Relaxed structures from a DFT study of an adlayer of CH3 on Si-terminated tetragonal WSi2(112)

They can include metastable forms and reference structures, such as a clean host or a free molecule. Learned potentials proposed many of the starting structures, and made any amorphous part.

A slab (C17H51Si60W24), relaxed in rev-vdW-DF2 with the first 48 atoms held:
152
Lattice="12.8777 0 0 -3.2607 9.6582 0 0 0 25" pbc="T T F"
Si 3.079 3.092 6
Si 9.518 3.092 6
Si -0.154 6.311 6
Si 6.285 6.311 6
Si 3.051 9.531 6
Si 9.49 9.531 6
Si 5.51 2.3 6.67
Si 11.949 2.3 6.67
Si 2.276 5.519 6.67
Si 8.715 5.519 6.67
Si -0.957 8.739 6.67
Si 5.482 8.739 6.67
W 1.479 1.485 7.322
W 7.918 1.485 7.322
W 4.685 4.705 7.322
W 11.124 4.705 7.322
W 1.451 7.924 7.322
W 7.89 7.924 7.322
Si 3.887 0.671 7.973
Si 10.326 0.671 7.973
Si 0.654 3.89 7.973
Si 7.093 3.89 7.973
Si 3.86 7.109 7.973
Si 10.299 7.109 7.973
Si 3.085 3.098 8.643
Si 9.524 3.098 8.643
Si -0.148 6.317 8.643
Si 6.29 6.317 8.643
Si 3.057 9.537 8.643
Si 9.496 9.537 8.643
W 5.493 2.283 9.294
W 11.932 2.283 9.294
W 2.26 5.503 9.294
W 8.699 5.503 9.294
W -0.973 8.722 9.294
W 5.465 8.722 9.294
Si 1.462 1.468 9.946
Si 7.901 1.468 9.946
Si 4.668 4.688 9.946
Si 11.107 4.688 9.946
Si 1.435 7.907 9.946
Si 7.874 7.907 9.946
Si 3.893 0.676 10.616
Si 10.332 0.676 10.616
Si 0.66 3.896 10.616
Si 7.099 3.896 10.616
Si 3.866 7.115 10.616
Si 10.304 7.115 10.616
W 3.08 3.091 11.247
W 3.047 9.518 11.245
W 9.491 9.529 11.231
W 9.537 3.092 11.258
W -0.18 6.287 11.287
W 6.264 6.302 11.323
Si 5.477 2.216 11.916
Si 11.93 2.259 11.935
Si 2.268 5.497 11.937
Si 8.695 5.444 12.071
Si -1.033 8.721 12.069
Si 5.447 8.706 12.079
Si 8.018 1.466 12.419
Si 1.506 1.464 12.506
Si 11.155 4.624 12.537
Si 4.702 4.656 12.496
Si 1.411 7.978 12.503
Si 7.921 8.045 12.572
W 3.893 0.732 13.228
W 10.408 0.741 13.191
W 7.088 3.733 13.198
W 0.753 3.837 13.206
W 10.302 7.115 13.343
W 3.798 7.159 13.309
Si -0.123 6.255 13.758
Si 6.212 6.276 13.806
H 6.255 1.324 14.208
H 8 0.975 14.339
C 7.252 1.801 14.389
Si 4.824 2.815 14.444
Si 2.771 9.164 14.43
Si -0.554 1.923 14.471
Si 2.421 2.509 14.512
Si 9.395 3.108 14.45
Si 3.141 4.826 14.485
Si 9.411 9.28 14.456
H 7.91 6.986 14.598
H 1.737 6.408 14.918
H 0.747 9.637 14.949
H 2.059 0.386 14.957
H 9.755 0.929 14.981
Si 10.275 5.275 15.051
C 8.823 6.562 15.058
C 2.349 7.278 15.128
Si 5.454 7.96 15.102
H 0.528 3.892 15.153
H 6.941 4.052 15.246
C 0.08 4.94 15.216
H 8.422 5.532 15.213
C 6.398 5.031 15.275
Si -0.913 7.748 15.25
H 1.494 7.969 15.304
H 7.282 2.014 15.445
C -0.348 9.491 15.36
C 6.295 9.574 15.489
H 5.401 4.824 15.661
H -0.821 4.648 15.762
H 0.719 5.428 15.95
H 8.891 7.032 16.036
H 7.206 9.313 16.02
H 6.942 5.567 16.059
H 2.845 7.169 16.082
H 8.883 0.339 16.25
C 11.89 2.231 16.325
H 3.105 0.183 16.38
C 2.079 2.332 16.409
C 5.194 2.618 16.358
C 8.923 2.872 16.407
H 11.411 3.2 16.439
C 3.113 5.056 16.442
C 3.035 9.483 16.368
C 9.435 9.073 16.453
H 1.472 1.448 16.591
H 11.155 1.486 16.641
H 6.252 2.631 16.627
H 8.121 3.586 16.649
H 6.799 0.746 16.659
H 4.78 1.67 16.706
H 8.553 1.888 16.712
H 3.886 5.777 16.711
H 10.092 8.23 16.696
H 1.524 3.201 16.773
H 3.602 8.66 16.809
H 0.263 0.288 16.939
H 2.174 5.431 16.866
H 2.06 9.475 16.881
H -0.164 2.21 17.039
H 2.982 2.228 17.014
H 4.754 3.413 16.961
H 3.318 4.135 16.971
C 10.264 5.399 17.01
C 5.702 7.41 16.96
H 8.499 8.886 17.004
H 9.736 3.083 17.097
C -0.363 7.323 17.069
H 6.794 7.358 17.114
H 0.671 7.694 17.148
H 9.261 5.104 17.338
H 10.409 6.431 17.335
H 5.295 6.462 17.322
H -0.377 6.295 17.434
H 10.987 4.774 17.551
H 5.342 8.203 17.635
H -0.96 7.936 17.767
